Relaxed surfaces of Sc7Zr11B34HgBi (P3m1)

Miller indices refer to the conventional cell with roughly a = 3.2 Å, c = 68.1 Å. A slab's termination, or an adsorbate's site, needn't be the most stable one. Unless it was free, the lattice is the bulk crystal's, which may come from another functional.

A (01-15) slab (136 B, 4 Bi, 4 Hg, 28 Sc and 44 Zr atoms), relaxed in r2SCAN with the first 122 atoms held:
216
Lattice="3.1692 0 0 -1.5846 69.4665 0 0 0 29.6197" pbc="T T F"
B 0 52.199 11.857
Zr 0 61.246 11.9
B 1.585 37.759 11.967
Sc 1.585 46.813 12.009
B 0 23.365 12.068
Zr 0 32.381 12.118
B 1.585 55.864 12.052
B 1.585 8.932 12.177
Zr 1.585 17.97 12.222
B 0 41.425 12.162
Sc 0 3.628 12.312
B 1.585 26.987 12.271
B 0 12.592 12.373
B 1.585 63.173 12.445
B 0 48.712 12.56
Sc 0 57.772 12.6
B 1.585 34.318 12.661
Zr 1.585 43.334 12.71
B 0 19.881 12.77
Zr 0 28.923 12.814
B 1.585 52.379 12.754
B 1.585 5.437 12.881
Sc 1.585 14.496 12.922
B 0 37.939 12.864
B 1.585 23.546 12.965
B 0 9.11 13.074
B 1.585 59.67 13.151
B 0 45.271 13.253
Zr 0 54.288 13.303
B 0 63.363 13.34
B 1.585 30.833 13.363
Zr 1.585 39.877 13.407
B 0 16.395 13.473
Sc 0 25.447 13.515
B 1.585 48.893 13.456
Zr 1.585 11.02 13.623
B 0 34.498 13.557
Bi 1.585 1.279 13.719
B 1.585 20.062 13.667
B 0 5.604 13.781
B 1.585 56.225 13.845
Sc 1.585 65.161 13.911
B 0 41.786 13.955
Zr 0 50.831 13.999
B 0 59.851 14.048
B 1.585 27.348 14.065
Sc 1.585 36.4 14.108
B 0 12.955 14.166
Zr 0 21.971 14.216
B 1.585 45.452 14.15
Zr 1.585 7.554 14.321
B 0 31.014 14.26
Hg 0 67.715 14.33
B 1.585 16.576 14.369
B 1.585 52.741 14.548
Zr 1.585 61.788 14.591
B 0 38.301 14.658
Sc 0 47.355 14.7
B 0 56.406 14.742
B 1.585 23.907 14.759
Zr 1.585 32.923 14.808
B 0 9.474 14.867
Zr 0 18.513 14.912
B 1.585 41.967 14.852
Sc 1.585 4.17 15.003
B 0 27.529 14.962
B 1.585 13.134 15.063
B 0 63.715 15.136
B 1.585 49.255 15.25
Sc 1.585 58.314 15.291
B 0 34.86 15.351
Zr 0 43.876 15.401
B 0 52.921 15.445
B 1.585 20.423 15.461
Zr 1.585 29.466 15.505
B 0 5.979 15.572
Sc 0 15.038 15.613
B 1.585 38.482 15.555
B 0 24.088 15.655
B 1.585 9.652 15.765
B 0 60.212 15.842
B 1.585 45.813 15.944
Zr 1.585 54.83 15.993
B 1.585 63.905 16.031
B 0 31.375 16.053
Zr 0 40.419 16.097
B 0 49.435 16.147
B 1.585 16.938 16.163
Sc 1.585 25.99 16.206
B 1.585 35.041 16.248
Zr 0 11.562 16.313
Bi 0 1.822 16.41
B 0 20.604 16.358
B 1.585 6.146 16.471
B 0 56.768 16.536
B 1.585 42.328 16.646
Sc 0 65.703 16.602
Zr 1.585 51.373 16.69
B 1.585 60.393 16.739
B 0 27.89 16.756
Sc 0 36.942 16.798
B 0 45.994 16.841
B 1.585 13.497 16.857
Zr 1.585 22.513 16.906
Zr 0 8.097 17.012
B 1.585 31.556 16.95
Hg 1.585 68.258 17.02
B 0 17.118 17.06
B 0 53.283 17.238
B 1.585 38.843 17.348
Zr 0 62.33 17.282
B 0 24.45 17.449
Sc 1.585 47.897 17.39
B 1.585 56.948 17.433
Zr 0 33.465 17.499
B 0 42.509 17.543
B 1.585 10.016 17.558
Zr 1.585 19.055 17.603
Sc 0 4.713 17.693
B 1.585 28.071 17.653
B 0 13.676 17.754
B 1.585 64.257 17.826
B 1.585 4.533 7.82
B 0 4.6 8.29
Zr 1.585 6.602 8.954
B 0 12.022 9.147
Sc 1.585 3.062 9.577
B 0 8.297 9.624
B 1.585 12.104 9.614
Zr 0 17.474 9.597
B 1.585 22.954 9.737
B 1.585 19.181 10.148
B 0 62.743 10.11
B 0 4.911 10.178
B 0 23.033 10.204
Zr 1.585 28.438 10.196
Sc 0 14.073 10.276
B 0 33.908 10.321
B 1.585 8.556 10.372
Bi 0 0.653 10.488
B 1.585 62.819 10.592
B 0 30.148 10.749
B 1.585 15.913 10.822
B 1.585 33.989 10.793
Zr 0 39.413 10.801
Zr 0 10.443 10.916
B 0 19.47 10.92
Sc 1.585 25.006 10.863
B 1.585 44.795 10.883
B 1.585 5.091 11.066
Sc 0 64.707 11.237
B 0 26.851 11.41
Sc 0 35.955 11.448
B 1.585 41.119 11.363
B 0 44.896 11.368
Zr 1.585 50.391 11.384
Hg 1.585 67.237 11.411
B 1.585 12.442 11.479
Zr 1.585 21.366 11.497
B 1.585 30.437 11.525
B 0 55.752 11.516
Zr 0 6.99 11.675
B 0 16.086 11.684
B 1.585 35.352 18.037
Zr 1.585 44.425 18.023
B 0 49.789 17.952
Sc 0 58.862 17.993
B 1.585 53.484 18.128
B 0 21 18.196
Zr 0 30.071 18.224
B 0 39.003 18.241
Sc 1.585 15.481 18.272
B 1.585 24.585 18.31
B 0 10.307 18.353
B 1.585 60.756 18.539
B 0 46.305 18.617
Zr 0 55.39 18.618
B 0 64.486 18.687
B 1.585 31.967 18.801
Zr 1.585 41.021 18.813
B 1.585 49.956 18.839
Zr 1.585 12.029 18.919
B 0 17.447 18.927
Sc 0 26.431 18.857
B 0 35.527 18.898
B 1.585 21.288 18.972
B 1.585 57.275 19.218
Sc 1.585 66.26 19.29
B 1.585 17.529 19.4
Sc 1.585 37.37 19.442
B 0 42.929 19.362
Zr 0 51.982 19.406
B 0 60.926 19.426
Bi 1.585 2.688 19.51
Zr 0 22.999 19.524
B 1.585 28.404 19.517
B 1.585 46.475 19.474
B 0 32.257 19.573
Zr 1.585 62.89 19.919
Hg 0 68.881 19.858
B 0 28.483 19.983
Sc 0 48.319 20.033
B 1.585 53.895 19.953
Zr 1.585 33.964 20.124
B 0 39.346 20.105
B 1.585 43.223 20.124
B 0 57.441 20.078
B 1.585 39.423 20.569
Sc 1.585 59.315 20.638
Zr 0 44.916 20.685
B 1.585 50.299 20.699
B 0 54.186 20.715
B 0 50.377 21.161
Zr 1.585 55.881 21.282
B 0 61.307 21.278
B 1.585 61.401 21.737

A (10-12) slab (136 B, 4 Bi, 4 Hg, 28 Sc and 44 Zr atoms), relaxed in r2SCAN with the first 111 atoms held:
216
Lattice="3.1692 0 0 0 68.3184 0 0 0 29.0195" pbc="T T F"
B 1.585 39.18 11.715
Sc 1.585 62.177 11.733
B 1.585 17.863 11.833
B 0 7.205 11.891
Zr 0 30.279 11.916
B 0 53.385 11.943
B 1.585 42.724 12.001
B 1.585 21.405 12.118
B 0 10.745 12.177
Sc 0 33.814 12.201
B 0 56.887 12.225
B 1.585 46.223 12.283
Sc 1.585 1.925 12.384
B 1.585 24.904 12.4
B 0 14.245 12.459
Zr 0 37.349 12.486
B 0 60.449 12.512
B 1.585 49.768 12.569
Zr 1.585 5.366 12.661
B 0 17.789 12.745
B 1.585 28.448 12.686
Zr 0 40.865 12.769
Hg 0 64.516 12.84
Zr 1.585 8.89 12.945
B 1.585 53.311 12.854
B 0 21.332 13.03
B 1.585 31.991 12.972
Sc 0 44.402 13.054
B 1.585 56.813 13.137
Bi 0 67.598 13.088
Sc 1.585 12.424 13.23
B 0 24.831 13.312
B 1.585 35.49 13.254
Zr 0 47.936 13.339
B 0 3.507 13.429
B 1.585 60.385 13.425
Zr 1.585 15.957 13.515
B 1.585 39.033 13.539
B 0 28.374 13.598
Zr 0 51.451 13.622
B 0 7.06 13.715
Zr 1.585 19.473 13.798
B 1.585 42.577 13.825
B 0 31.917 13.883
Sc 0 54.994 13.908
B 0 10.6 14.001
Sc 1.585 23.008 14.083
B 1.585 46.076 14.107
B 0 35.416 14.165
Zr 0 58.526 14.193
B 1.585 3.419 14.34
B 0 14.098 14.283
Zr 1.585 26.543 14.368
B 1.585 49.621 14.393
B 0 38.96 14.451
Sc 0 61.956 14.469
B 1.585 6.984 14.627
B 0 17.642 14.568
Zr 1.585 30.058 14.651
B 0 42.503 14.737
B 1.585 53.164 14.678
B 1.585 10.525 14.913
B 0 21.185 14.854
Sc 1.585 33.593 14.936
B 0 46.002 15.019
B 1.585 56.666 14.961
Sc 0 1.705 15.119
B 0 24.684 15.136
B 1.585 14.024 15.195
Zr 1.585 37.129 15.221
B 1.585 60.228 15.248
B 0 49.547 15.305
Zr 0 5.145 15.397
B 0 28.227 15.422
B 1.585 17.569 15.48
Zr 1.585 40.644 15.505
B 0 53.09 15.59
Hg 1.585 64.296 15.576
Zr 0 8.669 15.681
B 0 31.77 15.707
B 1.585 21.112 15.766
Sc 1.585 44.181 15.79
Bi 1.585 67.377 15.824
B 0 56.593 15.873
Sc 0 12.204 15.966
B 1.585 24.61 16.048
B 0 35.269 15.989
Zr 1.585 47.715 16.075
B 1.585 3.286 16.165
B 0 60.164 16.16
Zr 0 15.736 16.251
B 1.585 28.154 16.334
B 0 38.813 16.275
Zr 1.585 51.231 16.358
B 1.585 6.84 16.451
Zr 0 19.253 16.534
B 1.585 31.697 16.619
B 0 42.356 16.561
Sc 1.585 54.774 16.644
B 1.585 10.379 16.737
Sc 0 22.788 16.819
B 0 45.856 16.843
B 1.585 35.196 16.901
Zr 1.585 58.305 16.928
B 1.585 13.878 17.019
B 0 3.199 17.076
Zr 0 26.322 17.104
B 0 49.4 17.128
B 1.585 38.739 17.187
Sc 1.585 61.736 17.205
B 1.585 17.422 17.304
B 1.585 32.393 7.888
B 0 32.348 8.346
B 1.585 42.992 8.745
B 0 10.991 8.922
Zr 1.585 30.389 9.2
B 0 42.946 9.218
B 1.585 10.947 9.377
B 0 17.99 9.423
Sc 1.585 34.092 9.519
B 1.585 53.568 9.593
B 0 21.653 9.752
Zr 1.585 37.55 9.846
B 1.585 17.939 9.926
B 0 28.745 10.044
Zr 1.585 41.046 10.066
B 0 53.522 10.065
B 1.585 60.583 10.13
Zr 0 8.983 10.24
B 1.585 21.62 10.241
B 0 32.199 10.231
Sc 1.585 44.679 10.368
Sc 0 12.693 10.548
B 0 35.743 10.562
B 0 60.55 10.623
Zr 1.585 48.133 10.7
Zr 0 16.115 10.826
B 1.585 28.557 10.814
B 0 39.219 10.824
Zr 1.585 51.624 10.918
B 1.585 3.712 11.018
Zr 0 19.68 11.048
B 1.585 7.37 11.082
B 1.585 32.117 11.131
B 0 42.804 11.096
Sc 1.585 55.258 11.222
B 1.585 10.808 11.266
Sc 0 23.317 11.405
B 1.585 35.663 11.442
B 0 46.328 11.411
B 0 3.668 11.52
Zr 1.585 58.688 11.497
B 1.585 14.306 11.6
Zr 0 26.786 11.66
B 0 49.802 11.678
B 0 6.763 17.361
Zr 0 29.815 17.36
B 1.585 42.285 17.413
B 0 52.951 17.385
B 0 10.28 17.602
B 1.585 20.938 17.578
Sc 0 33.284 17.614
B 1.585 45.752 17.746
B 0 56.452 17.701
Sc 1.585 1.463 17.918
B 0 13.797 17.923
B 1.585 24.484 17.889
Zr 0 36.92 17.971
B 1.585 49.362 18.044
B 0 60.026 17.993
Zr 1.585 4.911 18.089
B 0 17.384 18.196
B 1.585 28.044 18.205
Zr 0 40.481 18.193
B 1.585 52.886 18.258
Zr 1.585 8.418 18.389
Hg 0 64.061 18.362
B 0 20.858 18.458
Sc 0 43.878 18.458
Sc 1.585 11.91 18.647
B 1.585 56.376 18.601
B 0 24.404 18.789
B 1.585 34.98 18.778
Zr 0 47.511 18.823
B 0 3.122 18.932
B 1.585 59.996 18.879
Bi 0 67.139 18.94
Zr 1.585 15.558 18.953
B 0 27.857 18.975
Zr 0 51.086 19.041
B 1.585 38.661 19.093
B 0 6.635 19.237
Zr 1.585 19.051 19.174
B 0 34.949 19.268
Sc 0 54.503 19.313
Sc 1.585 22.509 19.5
B 0 38.609 19.597
B 1.585 45.564 19.626
Zr 0 58.127 19.618
B 1.585 3.011 19.806
B 0 13.653 19.802
Zr 1.585 26.212 19.82
B 1.585 49.262 19.945
Sc 0 61.527 19.95
B 1.585 6.416 20.001
B 0 45.535 20.114
B 1.585 13.607 20.273
B 0 49.207 20.445
B 1.585 56.233 20.484
B 0 24.253 20.674
Sc 0 1.4 20.774
Zr 0 4.791 20.786
B 0 56.193 20.953
B 1.585 24.208 21.131
Hg 1.585 63.902 21.279
Bi 1.585 67.304 22.071

A (10-11) slab (136 B, 4 Bi, 4 Hg, 28 Sc and 44 Zr atoms), relaxed in r2SCAN with the first 108 atoms held:
216
Lattice="3.1692 0 0 1.5846 68.1528 0 0 0 28.8791" pbc="T T F"
B 1.585 21.789 11.727
B 3.169 46.556 11.81
Sc 3.169 2.372 11.86
B 1.585 25.296 11.869
Zr 3.169 5.821 11.999
B 1.585 28.848 12.012
B 3.169 50.11 11.953
Zr 3.169 9.353 12.142
B 3.169 53.662 12.096
B 1.585 32.4 12.155
B 3.169 57.172 12.238
Sc 3.169 12.897 12.284
B 1.585 35.907 12.296
Zr 3.169 16.438 12.427
B 1.585 39.46 12.439
B 3.169 60.743 12.382
Hg 3.169 64.821 12.546
Zr 3.169 19.962 12.569
B 1.585 43.012 12.583
Sc 3.169 23.506 12.712
B 1.585 46.52 12.724
Bi 3.169 67.909 12.67
B 1.585 3.995 12.841
Zr 3.169 27.049 12.855
B 1.585 50.073 12.867
B 1.585 7.557 12.985
Zr 3.169 30.573 12.997
B 1.585 53.624 13.01
B 1.585 11.104 13.128
Sc 3.169 34.117 13.14
B 1.585 57.136 13.152
B 1.585 14.611 13.269
Zr 3.169 37.661 13.283
B 1.585 60.716 13.296
B 1.585 18.164 13.412
Zr 3.169 41.185 13.425
B 1.585 21.715 13.556
Sc 3.169 44.731 13.567
B 1.585 25.223 13.697
Zr 3.169 48.273 13.71
B 3.169 3.943 13.755
B 1.585 28.775 13.84
B 3.169 7.517 13.899
Zr 3.169 51.797 13.852
B 3.169 11.066 14.042
B 1.585 32.327 13.983
Sc 3.169 55.349 13.995
B 1.585 35.834 14.125
Zr 3.169 58.889 14.138
B 3.169 14.574 14.183
B 3.169 18.127 14.327
B 1.585 39.386 14.268
Sc 3.169 62.328 14.277
B 1.585 42.938 14.411
B 3.169 21.679 14.47
Sc 1.585 2.261 14.603
B 3.169 25.186 14.611
B 1.585 46.446 14.552
Zr 1.585 5.71 14.742
B 1.585 49.999 14.695
B 3.169 28.738 14.754
B 1.585 53.551 14.839
Zr 1.585 9.243 14.884
B 3.169 32.29 14.897
Sc 1.585 12.786 15.027
B 3.169 35.797 15.039
B 1.585 57.062 14.98
B 1.585 60.633 15.124
Zr 1.585 16.327 15.17
B 3.169 39.349 15.182
Zr 1.585 19.852 15.312
B 3.169 42.901 15.325
Hg 1.585 64.71 15.288
Bi 1.585 67.799 15.413
Sc 1.585 23.396 15.454
B 3.169 46.409 15.466
B 3.169 3.884 15.584
Zr 1.585 26.939 15.597
B 3.169 49.962 15.61
B 3.169 7.446 15.727
Zr 1.585 30.463 15.739
B 3.169 53.514 15.753
B 3.169 10.994 15.87
Sc 1.585 34.007 15.882
B 3.169 57.025 15.894
B 3.169 14.501 16.012
Zr 1.585 37.55 16.025
B 3.169 60.605 16.039
B 3.169 18.054 16.155
Zr 1.585 41.074 16.167
B 3.169 21.605 16.298
Sc 1.585 44.62 16.31
B 3.169 25.112 16.439
B 1.585 3.833 16.497
Zr 1.585 48.163 16.453
B 1.585 7.407 16.641
B 3.169 28.664 16.582
Zr 1.585 51.687 16.595
B 3.169 32.216 16.726
Sc 1.585 55.238 16.738
B 1.585 10.956 16.784
B 1.585 14.464 16.926
B 3.169 35.723 16.867
Zr 1.585 58.779 16.881
B 3.169 39.276 17.01
Sc 1.585 62.217 17.019
B 1.585 18.017 17.069
B 3.169 42.828 17.153
B 1.585 7.682 7.817
B 1.585 11.387 8.029
B 3.169 7.641 8.311
B 3.169 11.367 8.512
B 1.585 21.924 8.464
B 3.169 21.897 8.939
B 1.585 32.536 8.891
Zr 1.585 5.777 9.277
B 1.585 43.138 9.314
Zr 1.585 9.452 9.383
B 3.169 32.51 9.365
Sc 1.585 13.114 9.607
B 1.585 53.761 9.737
Zr 1.585 16.539 9.779
B 3.169 43.112 9.79
Zr 1.585 20.031 9.863
Sc 1.585 23.677 10.017
B 1.585 60.818 10.014
B 3.169 4.205 10.214
B 3.169 7.601 10.209
Zr 1.585 27.142 10.21
B 3.169 53.733 10.213
Zr 1.585 30.645 10.289
B 3.169 11.252 10.392
Sc 1.585 34.288 10.445
B 3.169 60.797 10.5
B 3.169 14.77 10.578
Zr 1.585 37.753 10.638
B 3.169 18.238 10.692
Zr 1.585 41.252 10.717
B 3.169 21.833 10.819
Sc 1.585 44.891 10.868
B 1.585 4.065 11.002
B 3.169 25.366 10.993
B 1.585 7.583 11.119
B 3.169 28.85 11.12
Zr 1.585 48.365 11.064
Zr 1.585 51.873 11.141
B 3.169 32.444 11.247
B 1.585 11.201 11.293
Sc 1.585 55.509 11.301
B 3.169 35.977 11.421
Zr 1.585 58.953 11.437
B 1.585 14.722 11.46
B 3.169 39.461 11.548
B 1.585 18.219 11.582
Sc 1.585 62.489 11.552
B 3.169 43.049 11.674
B 1.585 21.567 17.153
B 1.585 25.043 17.346
B 3.169 46.32 17.302
Sc 3.169 2.078 17.356
Zr 3.169 5.563 17.475
Zr 3.169 9.137 17.532
B 1.585 28.659 17.5
B 3.169 49.916 17.461
B 1.585 32.182 17.58
B 3.169 53.449 17.553
Sc 3.169 12.594 17.715
B 3.169 56.958 17.727
B 1.585 35.655 17.773
Zr 3.169 16.228 17.926
B 1.585 39.27 17.927
B 3.169 60.54 17.874
Zr 3.169 19.797 18.004
B 1.585 42.794 18.008
Sc 3.169 23.199 18.133
Hg 3.169 64.597 18.089
B 1.585 46.265 18.205
B 1.585 3.762 18.306
Zr 3.169 26.841 18.35
Zr 3.169 30.413 18.434
B 1.585 49.894 18.366
B 1.585 53.418 18.427
Sc 3.169 33.813 18.561
B 1.585 56.917 18.629
Bi 3.169 67.699 18.618
B 1.585 14.327 18.81
Zr 3.169 37.453 18.777
B 1.585 60.542 18.76
Zr 3.169 41.024 18.862
B 1.585 18.015 18.976
Sc 3.169 44.423 18.992
B 3.169 3.635 19.093
B 1.585 24.93 19.233
Zr 3.169 48.071 19.21
B 3.169 14.315 19.301
Zr 3.169 51.657 19.29
B 1.585 28.628 19.404
Sc 3.169 55.077 19.416
B 3.169 17.98 19.481
Zr 3.169 58.707 19.575
B 3.169 24.921 19.722
B 1.585 35.543 19.66
B 1.585 39.24 19.832
Sc 3.169 62.111 19.765
B 3.169 28.592 19.908
B 1.585 46.157 20.091
B 3.169 35.534 20.15
Sc 1.585 2.41 20.314
B 3.169 39.203 20.335
B 1.585 49.867 20.266
B 1.585 56.85 20.516
B 3.169 46.148 20.579
B 3.169 49.83 20.767
B 3.169 56.83 20.987
Hg 1.585 64.5 21.018
Bi 3.169 0.015 21.695

A (10-11) slab (136 B, 4 Bi, 4 Hg, 28 Sc and 44 Zr atoms), relaxed in r2SCAN with the first 106 atoms held:
216
Lattice="3.1692 0 0 1.5846 68.1528 0 0 0 28.7361" pbc="T T F"
Sc 3.169 2.372 11.717
B 1.585 25.296 11.726
B 3.169 50.11 11.81
Zr 3.169 5.821 11.856
B 1.585 28.848 11.869
Zr 3.169 9.353 11.999
B 1.585 32.4 12.012
B 3.169 53.662 11.953
Sc 3.169 12.897 12.141
B 3.169 57.172 12.095
B 1.585 35.907 12.153
B 3.169 60.743 12.239
Zr 3.169 16.438 12.284
B 1.585 39.46 12.296
Zr 3.169 19.962 12.426
B 1.585 43.012 12.44
Hg 3.169 64.821 12.403
Bi 3.169 67.909 12.527
Sc 3.169 23.506 12.569
B 1.585 46.52 12.581
B 1.585 3.995 12.698
Zr 3.169 27.049 12.712
B 1.585 50.073 12.724
B 1.585 7.557 12.842
Zr 3.169 30.573 12.854
B 1.585 53.624 12.867
B 1.585 11.104 12.985
Sc 3.169 34.117 12.997
B 1.585 57.136 13.009
B 1.585 14.611 13.126
Zr 3.169 37.661 13.14
B 1.585 60.716 13.153
B 1.585 18.164 13.269
Zr 3.169 41.185 13.282
B 1.585 21.715 13.413
Sc 3.169 44.731 13.425
B 3.169 3.943 13.612
B 1.585 25.223 13.554
Zr 3.169 48.273 13.567
B 1.585 28.775 13.697
Zr 3.169 51.797 13.709
B 3.169 7.517 13.756
B 1.585 32.327 13.84
B 3.169 11.066 13.899
Sc 3.169 55.349 13.852
B 3.169 14.574 14.04
B 1.585 35.834 13.982
Zr 3.169 58.889 13.995
B 1.585 39.386 14.125
Sc 3.169 62.328 14.134
B 3.169 18.127 14.184
B 3.169 21.679 14.327
B 1.585 42.938 14.268
B 1.585 46.446 14.409
Sc 1.585 2.261 14.46
B 3.169 25.186 14.468
Zr 1.585 5.71 14.599
B 3.169 28.738 14.611
B 1.585 49.999 14.552
Zr 1.585 9.243 14.741
B 1.585 53.551 14.696
B 3.169 32.29 14.754
B 1.585 57.062 14.837
Sc 1.585 12.786 14.884
B 3.169 35.797 14.896
Zr 1.585 16.327 15.027
B 3.169 39.349 15.039
B 1.585 60.633 14.981
Hg 1.585 64.71 15.145
Zr 1.585 19.852 15.169
B 3.169 42.901 15.182
Sc 1.585 23.396 15.311
B 3.169 46.409 15.323
Bi 1.585 67.799 15.27
B 3.169 3.884 15.441
Zr 1.585 26.939 15.454
B 3.169 49.962 15.467
B 3.169 7.446 15.584
Zr 1.585 30.463 15.596
B 3.169 53.514 15.61
B 3.169 10.994 15.727
Sc 1.585 34.007 15.739
B 3.169 57.025 15.751
B 3.169 14.501 15.869
Zr 1.585 37.55 15.882
B 3.169 60.605 15.896
B 3.169 18.054 16.012
Zr 1.585 41.074 16.024
B 3.169 21.605 16.155
Sc 1.585 44.62 16.167
B 3.169 25.112 16.296
Zr 1.585 48.163 16.31
B 1.585 3.833 16.354
B 3.169 28.664 16.439
B 1.585 7.407 16.498
Zr 1.585 51.687 16.452
B 1.585 10.956 16.641
B 3.169 32.216 16.583
Sc 1.585 55.238 16.595
B 3.169 35.723 16.724
Zr 1.585 58.779 16.738
B 1.585 14.464 16.783
B 1.585 18.017 16.926
B 3.169 39.276 16.867
Sc 1.585 62.217 16.876
B 3.169 42.828 17.01
B 1.585 11.313 7.89
B 3.169 11.284 8.344
B 1.585 21.922 8.317
B 1.585 32.536 8.748
B 3.169 21.895 8.791
B 3.169 32.51 9.222
B 1.585 43.149 9.176
Zr 1.585 9.353 9.279
Sc 1.585 13.073 9.451
Zr 1.585 16.528 9.635
B 1.585 53.761 9.594
Zr 1.585 20.028 9.716
B 3.169 43.123 9.65
Sc 1.585 23.675 9.872
B 1.585 60.819 9.872
Zr 1.585 27.141 10.067
Zr 1.585 30.645 10.146
B 3.169 53.733 10.07
B 3.169 7.769 10.185
B 3.169 11.206 10.236
B 3.169 4.102 10.282
Sc 1.585 34.289 10.302
B 3.169 14.756 10.428
B 3.169 60.798 10.357
B 3.169 18.234 10.548
Zr 1.585 37.753 10.494
Zr 1.585 41.257 10.574
B 3.169 21.829 10.671
Sc 1.585 44.902 10.73
B 1.585 4.08 10.785
B 3.169 25.366 10.85
Zr 1.585 48.371 10.922
B 1.585 7.638 10.985
B 3.169 28.85 10.976
Zr 1.585 51.873 10.998
B 1.585 11.161 11.138
B 3.169 32.444 11.104
Sc 1.585 55.509 11.158
B 1.585 14.711 11.311
B 3.169 35.978 11.278
Zr 1.585 58.954 11.295
B 1.585 18.216 11.437
B 3.169 39.462 11.404
Sc 1.585 62.489 11.409
B 3.169 43.056 11.532
B 1.585 21.78 11.573
B 3.169 46.594 11.704
B 1.585 21.567 17.01
B 1.585 25.043 17.203
B 3.169 46.32 17.159
Sc 3.169 2.132 17.266
Zr 3.169 5.585 17.298
B 3.169 49.916 17.318
B 1.585 28.659 17.357
B 1.585 32.182 17.437
B 3.169 53.449 17.41
Zr 3.169 9.101 17.46
Sc 3.169 12.583 17.571
B 1.585 35.655 17.63
B 3.169 56.959 17.584
B 3.169 60.541 17.732
Zr 3.169 16.229 17.781
B 1.585 39.27 17.784
Zr 3.169 19.797 17.861
B 1.585 42.794 17.865
Hg 3.169 64.587 17.939
Sc 3.169 23.199 17.99
B 1.585 46.265 18.062
B 1.585 3.83 18.212
Zr 3.169 26.841 18.207
B 1.585 49.894 18.223
Zr 3.169 30.413 18.291
B 1.585 53.419 18.284
B 1.585 7.352 18.376
Sc 3.169 33.813 18.418
Bi 3.169 67.686 18.393
B 1.585 56.918 18.486
Zr 3.169 37.453 18.635
B 1.585 60.547 18.619
B 1.585 14.325 18.668
Zr 3.169 41.024 18.719
B 1.585 18.013 18.833
Sc 3.169 44.423 18.849
B 3.169 3.754 19.09
B 3.169 7.163 19.148
B 1.585 24.93 19.089
Zr 3.169 48.071 19.067
Zr 3.169 51.657 19.147
B 3.169 14.312 19.158
B 3.169 17.982 19.338
B 1.585 28.628 19.261
Sc 3.169 55.077 19.273
Zr 3.169 58.709 19.432
B 1.585 35.543 19.517
B 3.169 24.921 19.579
Sc 3.169 62.119 19.627
B 1.585 39.24 19.689
B 3.169 28.592 19.765
B 1.585 46.157 19.948
Zr 1.585 5.573 19.998
B 3.169 35.534 20.007
Sc 1.585 2.184 20.122
B 1.585 49.867 20.123
B 3.169 39.203 20.192
B 3.169 46.148 20.436
B 1.585 56.851 20.373
B 3.169 49.83 20.624
B 3.169 56.831 20.844
Hg 1.585 64.547 20.86
Bi 1.585 67.979 21.515
